Relaxed structures from a DFT study of the aqueous equilibrium [Ge(H2O)4]²⁺ + Cl⁻ ⇌ [GeCl(H2O)2]⁺ + 2 H2O

They can include metastable forms and fragments. Learned potentials proposed many of the starting structures.

A dissolved species (1 Cl, 1 Ge, 6 H and 3 O atoms, charge +1, singlet), relaxed in B3LYP-D4 in a continuum of water:
11
pbc="F F F"
Ge -0.331 0.802 0.38
Cl 0.006 1.532 -1.758
O 0.518 -1.093 -0.05
O -2.137 -0.493 -0.508
O 1.855 1.277 0.79
H -0.175 -1.74 -0.281
H 2.131 1.036 1.691
H -2.845 -0.605 0.149
H 1.034 -1.481 0.681
H -2.571 -0.114 -1.291
H 2.518 0.879 0.198

A dissolved species (1 Cl, 1 Ge, 4 H and 2 O atoms, charge +1, singlet), relaxed in B3LYP-D4 in a continuum of water:
8
pbc="F F F"
Ge 0.928 -0.179 1.03
Cl -0.878 -1.014 2.11
O -0.198 1.455 0.343
O 0.412 -1.269 -0.685
H 0.985 -1.121 -1.462
H -1.042 1.29 -0.119
H -0.509 -1.249 -1.008
H 0.302 2.087 -0.208

A dissolved species (1 Cl, 1 Ge, 8 H and 4 O atoms, charge +1, singlet), relaxed in B3LYP-D4 in a continuum of water:
14
pbc="F F F"
Ge -0.053 0.331 0.215
Cl 1.014 0.304 -1.813
O -1.083 -1.599 -0.439
O 1.403 -1.186 0.967
O -2.012 1.378 -1.181
O 1.811 1.845 0.918
H -1.65 -1.469 -1.219
H -1.678 -1.935 0.254
H 1.204 -2.095 0.682
H 1.431 -1.216 1.94
H -2.868 1.165 -0.774
H -2.072 1.019 -2.081
H 1.858 1.908 1.886
H 2.695 1.55 0.645

A dissolved species with 12 outer waters (1 Cl, 1 Ge, 30 H and 15 O atoms, charge +1, singlet), relaxed in B3LYP-D4 in a continuum of water:
47
pbc="F F F"
Ge -0.617 2.704 -0.119
Cl 0.144 2.877 -2.299
O -0.615 0.663 -0.127
O -2.829 2.339 -1.14
O 1.468 2.445 0.498
H -1.519 0.205 -0.124
H 1.507 2.199 1.46
H -3.398 2.085 -0.377
H -0.083 0.216 0.619
H -2.892 1.575 -1.759
H 2.003 1.756 0.002
O 3.943 1.46 4.224
H 4.639 1.7 3.592
H 4.155 0.549 4.484
O 0.616 -0.581 1.792
H 0.878 0.148 2.404
H 1.464 -0.97 1.466
O -2.808 -0.752 -0.129
H -2.98 -0.729 -1.099
H -2.361 -1.595 0.103
O -1.01 -0.582 -4.316
H -0.767 0.144 -4.911
H -0.299 -0.598 -3.624
O 2.886 0.628 -0.864
H 3.044 -0.139 -0.272
H 2.235 0.268 -1.507
O -4.248 1.293 1.027
H -3.792 0.454 0.793
H -3.853 1.567 1.869
O 0.76 -0.604 -2.251
H 0.848 -1.513 -1.881
H 0.213 -0.13 -1.59
O -1.052 -2.653 0.86
H -0.571 -1.991 1.403
H -1.299 -3.364 1.472
O -3.112 0.036 -2.717
H -2.38 -0.178 -3.355
H -3.936 -0.043 -3.221
O 1.467 1.663 3.108
H 2.36 1.599 3.536
H 0.911 2.17 3.719
O 2.828 -1.726 0.642
H 3.463 -2.272 1.13
H 2.314 -2.341 0.065
O 1.006 -3.031 -0.926
H 1.043 -3.906 -1.34
H 0.225 -3.043 -0.319

A dissolved species with 12 outer waters (1 Cl, 1 Ge, 28 H and 14 O atoms, charge +1, singlet), relaxed in B3LYP-D4 in a continuum of water:
44
pbc="F F F"
Ge 0.512 0.476 2.269
Cl -1.211 -0.103 3.686
O -0.762 1.377 0.975
O 0.389 -1.262 1.292
H 0.753 -1.194 0.338
H -1.521 0.821 0.597
H -0.514 -1.73 1.213
H -0.257 1.773 0.172
O -2.98 -3.37 3.26
H -2.827 -2.672 3.917
H -3.945 -3.47 3.233
O -2.597 -0.111 -0.133
H -2.478 -1.019 0.255
H -3.534 0.118 -0.039
O 4.822 1.633 -2.691
H 5.552 0.993 -2.695
H 5.256 2.495 -2.584
O 2.915 1.116 -0.813
H 3.321 1.147 0.067
H 3.643 1.306 -1.457
O -1.45 4.03 1.801
H -1.297 3.075 1.65
H -1.159 4.189 2.712
O -1.879 -2.454 0.93
H -2.302 -2.824 1.744
H -1.706 -3.206 0.303
O 0.196 4.985 -0.21
H 0.985 5.405 0.165
H -0.362 4.741 0.568
O 1.266 -3.727 -1.686
H 1.951 -4.158 -1.152
H 1.368 -2.762 -1.506
O 0.504 2.4 -1.019
H 1.432 2.068 -0.954
H 0.512 3.368 -0.811
O -0.846 0.281 -2.305
H -1.558 0.121 -1.648
H -0.474 1.147 -2.037
O 1.249 -1.035 -1.137
H 0.486 -0.617 -1.616
H 1.936 -0.327 -1.08
O -1.243 -4.411 -0.816
H -1.809 -4.431 -1.602
H -0.339 -4.182 -1.153

A dissolved species with 12 outer waters (1 Cl, 1 Ge, 32 H and 16 O atoms, charge +1, singlet), relaxed in B3LYP-D4 in a continuum of water:
50
pbc="F F F"
Ge 0.598 -0.786 0.275
Cl 1.118 -1.782 -1.729
O -0.852 -2.231 0.655
O 1.938 -2.183 1.317
O -1.346 0.399 -0.913
O 3.506 0.862 0.635
H -1.636 -2.187 0.034
H -1.161 -2.109 1.612
H 1.652 -3.13 1.21
H 1.826 -1.964 2.28
H -1.636 1.116 -0.302
H -0.859 0.876 -1.639
H 2.963 1.018 1.444
H 3.722 -0.082 0.659
O 1.325 -1.217 3.753
H 1.59 -0.278 3.563
H 1.735 -1.452 4.599
O -1.958 -2.107 -3.958
H -2.769 -2.209 -4.478
H -2.26 -2.059 -3.021
O -0.243 2.725 2.759
H -0.816 2.725 1.952
H -0.092 3.66 2.963
O 2.647 1.696 -1.854
H 3.044 2.577 -1.934
H 2.892 1.39 -0.947
O -2.671 -1.844 -1.257
H -2.355 -0.901 -1.206
H -3.621 -1.826 -1.064
O -0.409 0.006 -4.849
H -0.9 0.41 -5.58
H -0.989 -0.727 -4.525
O 0.062 1.727 -2.778
H 1.002 1.659 -2.481
H -0.048 1.15 -3.574
O -1.122 3.946 -1.682
H -0.686 3.204 -2.165
H -0.435 4.621 -1.577
O -1.887 2.652 0.572
H -2.805 2.886 0.777
H -1.628 3.222 -0.201
O -1.296 -1.874 3.201
H -1.878 -1.13 3.42
H -0.391 -1.591 3.484
O 2.03 1.278 2.954
H 2.575 1.767 3.59
H 1.207 1.824 2.839
O 0.767 -4.574 0.836
H 0.583 -5.131 1.608
H -0.032 -4.021 0.725
